Relaxed structures: Fm-3m Ag(110) on Pm-3m NiAl(110)

2 cells of Ag(110) on 2 of NiAl(110), with [1-12] along [1-11]; the film is strained by −1.0% and −1.0% in the plane and +1.1% along its normal. The learned potential PET-MAD placed the film on the substrate, for up to three pairs of terminations. DFT then relaxed up to 6 Å on each side of the interface, with the rest of the substrate held and the rest of the film rigid, and the same atoms of each slab alone.

The interface (Ag16Al12Ni12), relaxed in r2SCAN+rVV10:
40
Lattice="2.8572 4.0408 0 -2.8572 4.0408 0 0 0 35.84" pbc="T T F"
Al -1.429 4.044 6.79
Al 1.428 4.044 6.79
Ni 0 2.023 6.928
Ni 0 6.063 6.928
Al 1.428 2.02 8.85
Al 1.428 6.061 8.85
Ni -0.001 4.04 8.904
Ni 2.856 4.04 8.904
Ni 0 2.02 10.873
Al -1.429 4.041 10.882
Al 1.428 4.041 10.882
Ni 0 6.061 10.873
Ni 0 0.002 12.892
Al -1.429 2.023 12.897
Al 1.429 2.023 12.897
Ni 0 4.043 12.892
Ni 0 2.025 14.938
Al -1.429 4.045 14.877
Al 1.428 4.045 14.877
Ni 0 6.066 14.938
Ni 0 0.006 16.79
Ni 0 4.047 16.791
Al -1.429 2.026 17.02
Al 1.429 2.027 17.019
Ag -1.429 4.048 19.008
Ag 1.428 4.045 19.008
Ag -0.001 2.026 20.4
Ag 0 6.066 20.398
Ag -1.43 4.046 21.863
Ag 1.427 4.045 21.863
Ag -0.004 2.025 23.319
Ag -0.004 6.066 23.318
Ag -1.433 4.046 24.746
Ag 1.424 4.046 24.746
Ag 0 2.025 26.189
Ag 0 6.066 26.189
Ag -1.431 4.045 27.69
Ag 1.427 4.045 27.69
Ag -0.004 2.024 29.041
Ag -0.004 6.065 29.041

The strained slab of Fm-3m Ag(110) alone (Ag16), relaxed in r2SCAN+rVV10:
16
Lattice="2.8572 4.0408 0 -2.8572 4.0408 0 0 0 24" pbc="T T F"
Ag -1.436 4.044 7.024
Ag 1.421 4.044 7.024
Ag -0.007 2.024 8.362
Ag -0.007 6.065 8.362
Ag -1.435 4.044 9.876
Ag 1.422 4.044 9.876
Ag -0.007 2.024 11.308
Ag -0.007 6.064 11.308
Ag -1.436 4.044 12.732
Ag 1.421 4.044 12.732
Ag -0.003 2.023 14.175
Ag -0.003 6.064 14.175
Ag -1.434 4.044 15.677
Ag 1.423 4.044 15.677
Ag -0.007 2.023 17.027
Ag -0.007 6.063 17.027
